Relaxed structures: Ba2MgMoO6

In Ba2MgMoO6, one Mg atom in 4 was replaced by Ca, Zn or Sb. All runs used one cell of 40 atoms, in which the atoms and the lattice relaxed.

Ba2MgMoO6 (Fm-3m), relaxed in BEEF-vdW (VASP):
{"group": "Fm-3m", "cell": {"a": 8.183}, "sites": [["Ba", "8c", 0.25, 0.25, 0.25], ["Mg", "4a", 0, 0, 0], ["Mo", "4b", 0, 0, 0.5], ["O", "24e", 0, 0, 0.2619]]}

Ca substituting for Mg in Ba2MgMoO6 (Fm-3m), 1 in 4, relaxed in r2SCAN (VASP):
{"group": "Pm-3m", "cell": {"a": 8.18}, "sites": [["Ba", "8g", 0.2519, 0.2519, 0.2519], ["Ca", "1a", 0, 0, 0], ["Mg", "3c", 0, 0.5, 0.5], ["Mo", "1b", 0.5, 0.5, 0.5], ["Mo", "3d", 0, 0, 0.5], ["O", "6e", 0, 0, 0.27], ["O", "6f", 0.2632, 0.5, 0.5], ["O", "12h", 0, 0.2384, 0.5]]}

Ca substituting for Mg in Ba2MgMoO6 (Fm-3m), 1 in 4, relaxed in PBEsol (VASP):
{"group": "Pm-3m", "cell": {"a": 8.13}, "sites": [["Ba", "8g", 0.2518, 0.2518, 0.2518], ["Ca", "1a", 0, 0, 0], ["Mg", "3c", 0, 0.5, 0.5], ["Mo", "1b", 0.5, 0.5, 0.5], ["Mo", "3d", 0, 0, 0.5], ["O", "6e", 0, 0, 0.269], ["O", "6f", 0.2625, 0.5, 0.5], ["O", "12h", 0, 0.2389, 0.5]]}

Ca substituting for Mg in Ba2MgMoO6 (Fm-3m), 1 in 4, relaxed in BEEF-vdW (VASP):
{"group": "Pm-3m", "cell": {"a": 8.265}, "sites": [["Ba", "8g", 0.2519, 0.2519, 0.2519], ["Ca", "1a", 0, 0, 0], ["Mg", "3c", 0, 0.5, 0.5], ["Mo", "1b", 0.5, 0.5, 0.5], ["Mo", "3d", 0, 0, 0.5], ["O", "6e", 0, 0, 0.2703], ["O", "6f", 0.2636, 0.5, 0.5], ["O", "12h", 0, 0.238, 0.5]]}

Zn substituting for Mg in Ba2MgMoO6 (Fm-3m), 1 in 4, relaxed in r2SCAN (VASP):
{"group": "Pm-3m", "cell": {"a": 8.101}, "sites": [["Ba", "8g", 0.2498, 0.2498, 0.2498], ["Mg", "3c", 0, 0.5, 0.5], ["Mo", "1b", 0.5, 0.5, 0.5], ["Mo", "3d", 0, 0, 0.5], ["O", "6e", 0, 0, 0.2624], ["O", "6f", 0.2615, 0.5, 0.5], ["O", "12h", 0, 0.2386, 0.5], ["Zn", "1a", 0, 0, 0]]}

Zn substituting for Mg in Ba2MgMoO6 (Fm-3m), 1 in 4, relaxed in PBEsol (VASP):
{"group": "Pm-3m", "cell": {"a": 8.053}, "sites": [["Ba", "8g", 0.2498, 0.2498, 0.2498], ["Mg", "3c", 0, 0.5, 0.5], ["Mo", "1b", 0.5, 0.5, 0.5], ["Mo", "3d", 0, 0, 0.5], ["O", "6e", 0, 0, 0.2617], ["O", "6f", 0.2609, 0.5, 0.5], ["O", "12h", 0, 0.2392, 0.5], ["Zn", "1a", 0, 0, 0]]}

Zn substituting for Mg in Ba2MgMoO6 (Fm-3m), 1 in 4, relaxed in BEEF-vdW (VASP):
{"group": "Pm-3m", "cell": {"a": 8.191}, "sites": [["Ba", "8g", 0.2498, 0.2498, 0.2498], ["Mg", "3c", 0, 0.5, 0.5], ["Mo", "1b", 0.5, 0.5, 0.5], ["Mo", "3d", 0, 0, 0.5], ["O", "6e", 0, 0, 0.2633], ["O", "6f", 0.262, 0.5, 0.5], ["O", "12h", 0, 0.2381, 0.5], ["Zn", "1a", 0, 0, 0]]}

Sb substituting for Mg in Ba2MgMoO6 (Fm-3m), 1 in 4, spin-polarized, relaxed in r2SCAN (VASP):
{"group": "Pm-3m", "cell": {"a": 8.122}, "sites": [["Ba", "8g", 0.2462, 0.2462, 0.2462], ["Mg", "3d", 0, 0, 0.5], ["Mo", "1a", 0, 0, 0], ["Mo", "3c", 0, 0.5, 0.5], ["O", "6e", 0, 0, 0.2375], ["O", "6f", 0.256, 0.5, 0.5], ["O", "12h", 0, 0.2604, 0.5], ["Sb", "1b", 0.5, 0.5, 0.5]]}

Sb substituting for Mg in Ba2MgMoO6 (Fm-3m), 1 in 4, spin-polarized, relaxed in PBEsol (VASP):
{"group": "Pm-3m", "cell": {"a": 8.095}, "sites": [["Ba", "8g", 0.2455, 0.2455, 0.2455], ["Mg", "3d", 0, 0, 0.5], ["Mo", "1a", 0, 0, 0], ["Mo", "3c", 0, 0.5, 0.5], ["O", "6e", 0, 0, 0.239], ["O", "6f", 0.2483, 0.5, 0.5], ["O", "12h", 0, 0.2609, 0.5], ["Sb", "1b", 0.5, 0.5, 0.5]]}

Sb substituting for Mg in Ba2MgMoO6 (Fm-3m), 1 in 4, spin-polarized, relaxed in BEEF-vdW (VASP):
{"group": "Pm-3m", "cell": {"a": 8.22}, "sites": [["Ba", "8g", 0.2464, 0.2464, 0.2464], ["Mg", "3d", 0, 0, 0.5], ["Mo", "1a", 0, 0, 0], ["Mo", "3c", 0, 0.5, 0.5], ["O", "6e", 0, 0, 0.2372], ["O", "6f", 0.2529, 0.5, 0.5], ["O", "12h", 0, 0.2614, 0.5], ["Sb", "1b", 0.5, 0.5, 0.5]]}
